Relaxed point defects in Hf4GaN2 (Cmcm)

Each is one defect in a periodic cell, named by the atoms that it adds and removes. Nearby atoms may have rearranged, and its site needn't be the most stable one. Unless it was free, the lattice is the bulk crystal's, which may come from another functional.

O in place of one N atom (Ga10Hf40N19O), relaxed in r2SCAN:
70
Lattice="-8.3343 -5.5204 0 16.6686 0 0 0 0 11.3671" pbc="T T T"
Hf -5.008 -5.518 0.004
Hf 5.015 -5.518 0.004
Hf 8.338 -5.515 0.008
N -1.66 -1.464 0.699
N 1.667 -1.464 0.699
N 5.004 -1.456 0.698
N 11.672 -1.456 0.698
O 8.338 -1.442 0.728
Hf -3.329 -2.894 1.222
Hf 0.003 -2.9 1.22
Hf 3.337 -2.893 1.222
Hf 6.653 -2.922 1.22
Hf 10.023 -2.922 1.22
Ga -4.991 -4.326 2.843
Ga -1.662 -4.335 2.839
Ga 1.669 -4.335 2.839
Ga 4.998 -4.325 2.843
Ga 8.338 -4.321 2.836
Hf 1.669 -0.863 2.842
Hf 5.003 -0.872 2.842
Hf 11.673 -0.871 2.842
Hf 15.006 -0.863 2.842
Hf 8.338 -0.876 2.876
Hf -3.324 -2.893 4.463
Hf 0.003 -2.896 4.462
Hf 3.331 -2.893 4.463
Hf 6.667 -2.897 4.463
Hf 10.009 -2.897 4.463
N -1.661 -1.467 4.985
N 1.668 -1.467 4.985
N 5.002 -1.471 4.985
N 8.338 -1.473 4.987
N 11.674 -1.471 4.985
Hf -8.331 -5.519 5.687
Hf -4.999 -5.519 5.684
Hf -1.665 -5.518 5.684
Hf 1.672 -5.518 5.684
Hf 5.006 -5.519 5.684
N 0.003 -4.051 6.386
N -3.33 -4.048 6.381
N 3.337 -4.048 6.381
N 6.672 -4.044 6.385
N 10.003 -4.044 6.385
Hf -1.66 -2.626 6.901
Hf 1.667 -2.626 6.901
Hf 5.001 -2.621 6.903
Hf 8.338 -2.619 6.912
Hf 11.675 -2.621 6.903
Hf 0.004 -4.655 8.535
Hf -6.664 -4.642 8.528
Hf -3.331 -4.648 8.521
Hf 3.338 -4.648 8.521
Hf 6.671 -4.642 8.528
Ga 0.004 -1.186 8.52
Ga 3.333 -1.189 8.521
Ga 6.666 -1.192 8.537
Ga 10.009 -1.192 8.537
Ga 13.343 -1.189 8.521
Hf -1.657 -2.613 10.148
Hf 1.664 -2.613 10.148
Hf 8.338 -2.642 10.147
Hf 4.994 -2.621 10.152
Hf 11.681 -2.621 10.152
N -3.332 -4.053 10.667
N 0.004 -4.068 10.682
N 3.339 -4.053 10.667
N 6.665 -4.06 10.668
N 10.011 -4.06 10.668
Hf -1.723 -5.484 11.349
Hf 1.73 -5.483 11.349

C in place of one N atom (CGa10Hf40N19), relaxed in r2SCAN:
70
Lattice="-8.3343 -5.5204 0 16.6686 0 0 0 0 11.3671" pbc="T T T"
N -1.67 -1.471 0.7
N 1.67 -1.471 0.7
N 5 -1.476 0.7
C 8.334 -1.473 0.683
N 11.668 -1.476 0.7
Hf -3.335 -2.892 1.219
Hf 0 -2.889 1.219
Hf 3.335 -2.892 1.219
Hf 6.665 -2.894 1.223
Hf 10.004 -2.894 1.223
Ga -4.999 -4.333 2.846
Ga -1.671 -4.319 2.843
Ga 1.671 -4.319 2.843
Ga 4.999 -4.333 2.846
Hf 1.668 -0.872 2.845
Hf 5.006 -0.869 2.844
Hf 11.663 -0.869 2.844
Hf 15.001 -0.872 2.845
Ga 8.334 -4.33 2.852
Hf 8.334 -0.859 2.856
Hf -3.34 -2.893 4.466
Hf 0 -2.895 4.466
Hf 3.34 -2.893 4.466
Hf 6.669 -2.898 4.471
Hf 10 -2.898 4.471
N -1.669 -1.472 4.985
N 1.669 -1.472 4.985
N 5.003 -1.469 4.987
N 8.334 -1.472 4.998
N 11.666 -1.469 4.987
Hf 0 -0.003 5.683
Hf 3.337 -0.002 5.684
Hf 6.667 0 5.688
Hf 10.002 0 5.688
Hf 13.332 -0.002 5.684
N 6.667 -4.057 6.385
N 10.002 -4.057 6.385
N -3.334 -4.05 6.384
N 0 -4.047 6.382
N 3.334 -4.05 6.384
Hf -1.67 -2.622 6.903
Hf 1.67 -2.622 6.903
Hf 5.005 -2.629 6.905
Hf 8.334 -2.633 6.905
Hf 11.663 -2.629 6.905
Hf -6.663 -4.666 8.521
Hf 6.663 -4.666 8.521
Hf -3.335 -4.648 8.525
Hf 0 -4.641 8.52
Hf 3.335 -4.648 8.525
Ga 0 -1.197 8.525
Ga 3.343 -1.195 8.526
Ga 6.671 -1.183 8.517
Ga 9.998 -1.183 8.517
Ga 13.326 -1.195 8.526
Hf -1.671 -2.624 10.145
Hf 1.671 -2.624 10.145
Hf 5.01 -2.627 10.143
Hf 8.334 -2.635 10.128
Hf 11.659 -2.627 10.143
N -3.337 -4.039 10.665
N 0 -4.029 10.658
N 3.337 -4.039 10.665
N 6.667 -4.048 10.666
N 10.001 -4.048 10.666
Hf 0 -0.004 11.362
Hf 3.337 -0.002 11.364
Hf 6.679 -0.003 11.364
Hf 9.989 -0.003 11.364
Hf 13.332 -0.002 11.364

F in place of one N atom (FGa10Hf40N19), relaxed in r2SCAN:
70
Lattice="-8.3343 -5.5204 0 16.6686 0 0 0 0 11.3671" pbc="T T T"
Hf 16.661 0 0.006
N -1.665 -1.475 0.699
N 1.664 -1.46 0.7
N 4.964 -1.469 0.699
N 11.65 -1.451 0.712
F 8.646 -1.092 0.801
Hf 6.538 -3.005 1.2
Hf 10.036 -2.964 1.216
Hf -3.343 -2.894 1.222
Hf 0.012 -2.892 1.215
Hf 3.326 -2.891 1.219
Ga 4.974 -4.356 2.849
Ga -4.988 -4.334 2.842
Ga -1.66 -4.321 2.822
Ga 1.679 -4.342 2.848
Ga 8.307 -4.303 2.818
Hf 1.656 -0.853 2.85
Hf 5.021 -0.87 2.837
Hf 11.671 -0.89 2.858
Hf 15.006 -0.876 2.854
Hf 8.32 -0.864 2.979
Hf -3.331 -2.904 4.466
Hf 0.005 -2.91 4.464
Hf 3.339 -2.892 4.455
Hf 6.659 -2.923 4.473
Hf 10.003 -2.919 4.465
N -1.667 -1.479 4.989
N 1.67 -1.474 4.982
N 4.998 -1.473 4.985
N 8.335 -1.5 5.025
N 11.668 -1.487 4.994
Hf 1.674 -5.517 5.696
Hf -0.003 -0.015 5.69
Hf 3.333 -0.004 5.684
Hf 6.662 -0.004 5.692
Hf 13.333 -0.011 5.69
N 0.001 -4.052 6.394
N 6.674 -4.055 6.39
N 9.991 -4.057 6.396
N -3.338 -4.049 6.382
N 3.338 -4.044 6.366
Hf -1.667 -2.635 6.897
Hf 1.666 -2.625 6.893
Hf 5.012 -2.62 6.901
Hf 8.335 -2.627 6.932
Hf 11.655 -2.628 6.913
Hf -6.666 -4.674 8.53
Hf 6.655 -4.673 8.52
Hf -3.344 -4.646 8.516
Hf 0.011 -4.642 8.544
Hf 3.353 -4.626 8.501
Ga -0.009 -1.201 8.508
Ga 3.343 -1.2 8.5
Ga 6.678 -1.165 8.523
Ga 13.325 -1.204 8.515
Ga 10.007 -1.172 8.551
Hf 8.327 -2.699 10.124
Hf -1.664 -2.611 10.146
Hf 1.665 -2.582 10.135
Hf 5.015 -2.599 10.136
Hf 11.664 -2.623 10.148
N 3.383 -4.007 10.641
N -3.339 -4.052 10.666
N 0.004 -4.071 10.695
N 6.64 -4.095 10.651
N 10.007 -4.089 10.669
Hf -1.785 -5.473 11.329
Hf 1.852 -5.407 11.255
Hf 3.323 -0.004 11.364
Hf 13.356 -0.012 11.36

As in place of one N atom (AsGa10Hf40N19), relaxed in r2SCAN:
70
Lattice="-8.3343 -5.5204 0 16.6686 0 0 0 0 11.3671" pbc="T T T"
Hf 0.004 -0.027 0.006
N -1.666 -1.474 0.694
N 1.673 -1.474 0.694
N 4.994 -1.473 0.699
N 11.682 -1.473 0.699
As 8.338 -1.364 0.72
Hf -3.334 -2.886 1.219
Hf 0.004 -2.894 1.208
Hf 3.341 -2.886 1.219
Hf 6.553 -3.031 1.252
Hf 10.122 -3.031 1.252
Ga -1.694 -4.296 2.836
Ga 1.702 -4.296 2.836
Hf 1.673 -0.876 2.849
Hf 15.002 -0.877 2.849
Ga -4.953 -4.369 2.899
Ga 4.96 -4.369 2.899
Ga 8.338 -4.337 2.868
Hf 5.031 -0.884 2.855
Hf 11.645 -0.884 2.855
Hf 8.338 -0.776 3.115
Hf -3.341 -2.88 4.475
Hf 0.004 -2.919 4.463
Hf 3.348 -2.88 4.475
Hf 6.673 -2.923 4.483
Hf 10.003 -2.923 4.483
N -1.664 -1.477 4.981
N 1.671 -1.477 4.981
N 5.011 -1.468 4.997
N 11.664 -1.469 4.997
N 8.338 -1.497 5.099
Hf -1.678 -5.512 5.733
Hf 1.685 -5.513 5.733
Hf 0.003 -0.02 5.675
Hf 3.346 -0.003 5.681
Hf 13.33 -0.003 5.681
N 6.676 -4.071 6.394
N 10 -4.071 6.394
N -3.336 -4.039 6.374
N 0.004 -4.029 6.394
N 3.343 -4.039 6.374
Hf 8.338 -2.655 6.935
Hf -1.668 -2.607 6.895
Hf 1.675 -2.607 6.895
Hf 5.024 -2.629 6.905
Hf 11.652 -2.629 6.905
Hf -6.634 -4.709 8.504
Hf 6.641 -4.709 8.504
Hf -3.335 -4.625 8.498
Hf 0.004 -4.599 8.524
Hf 3.342 -4.625 8.498
Ga 0.004 -1.198 8.5
Ga 3.377 -1.202 8.502
Ga 6.685 -1.154 8.518
Ga 9.991 -1.154 8.518
Ga 13.298 -1.202 8.502
Hf 8.338 -2.764 10.026
Hf -1.671 -2.568 10.125
Hf 1.678 -2.568 10.125
Hf 5.023 -2.62 10.127
Hf 11.653 -2.62 10.127
N -3.379 -3.99 10.635
N 0.004 -3.961 10.627
N 3.386 -3.991 10.635
N 6.66 -4.072 10.657
N 10.016 -4.072 10.657
Hf -1.847 -5.405 11.266
Hf 1.854 -5.405 11.266
Hf 3.319 -0.012 11.36
Hf 13.357 -0.012 11.36

Si in place of one N atom (Ga10Hf40N19Si), relaxed in r2SCAN:
70
Lattice="-8.3343 -5.5204 0 16.6686 0 0 0 0 11.3671" pbc="T T T"
Hf 0 -0.026 0
N -1.667 -1.473 0.694
N 1.667 -1.473 0.694
N 4.975 -1.48 0.696
N 11.694 -1.48 0.696
Si 8.334 -1.383 0.707
Hf 6.558 -2.999 1.24
Hf 10.11 -2.999 1.24
Hf -3.329 -2.887 1.219
Hf 0 -2.901 1.21
Hf 3.329 -2.887 1.219
Ga -1.695 -4.298 2.84
Ga 1.695 -4.298 2.84
Ga -4.962 -4.365 2.887
Ga 4.962 -4.365 2.887
Ga 8.334 -4.325 2.863
Hf 1.666 -0.875 2.85
Hf 5.031 -0.884 2.851
Hf 11.638 -0.884 2.851
Hf 15.003 -0.875 2.85
Hf 8.334 -0.791 3.084
Hf -3.347 -2.88 4.475
Hf 0 -2.918 4.463
Hf 3.347 -2.88 4.475
Hf 6.667 -2.924 4.488
Hf 10.001 -2.924 4.488
N -1.668 -1.479 4.982
N 1.668 -1.479 4.982
N 5.006 -1.469 4.996
N 11.663 -1.469 4.996
N 8.334 -1.503 5.088
Hf -1.683 -5.517 5.72
Hf 1.683 -5.517 5.72
Hf 0 -0.021 5.681
Hf 3.343 -0.005 5.681
Hf 13.326 -0.005 5.681
N 6.671 -4.072 6.395
N 9.997 -4.072 6.395
N -3.337 -4.043 6.375
N 0 -4.035 6.391
N 3.337 -4.043 6.375
Hf 8.334 -2.653 6.934
Hf -1.672 -2.612 6.896
Hf 1.672 -2.612 6.896
Hf 5.019 -2.632 6.905
Hf 11.65 -2.632 6.905
Hf -6.639 -4.708 8.506
Hf 6.639 -4.708 8.506
Hf -3.338 -4.633 8.501
Hf 0 -4.608 8.518
Hf 3.338 -4.633 8.501
Ga 0 -1.2 8.499
Ga 3.371 -1.204 8.504
Ga 6.68 -1.157 8.513
Ga 9.989 -1.157 8.513
Ga 13.297 -1.204 8.504
Hf 8.334 -2.749 10.039
Hf -1.675 -2.582 10.125
Hf 1.675 -2.582 10.125
Hf 5.019 -2.624 10.126
Hf 11.65 -2.624 10.126
N -3.372 -3.998 10.638
N 3.372 -3.998 10.638
N 0 -3.949 10.617
N 6.653 -4.074 10.656
N 10.015 -4.074 10.656
Hf -1.82 -5.427 11.284
Hf 1.82 -5.427 11.284
Hf 3.319 -0.015 11.359
Hf 13.349 -0.015 11.359
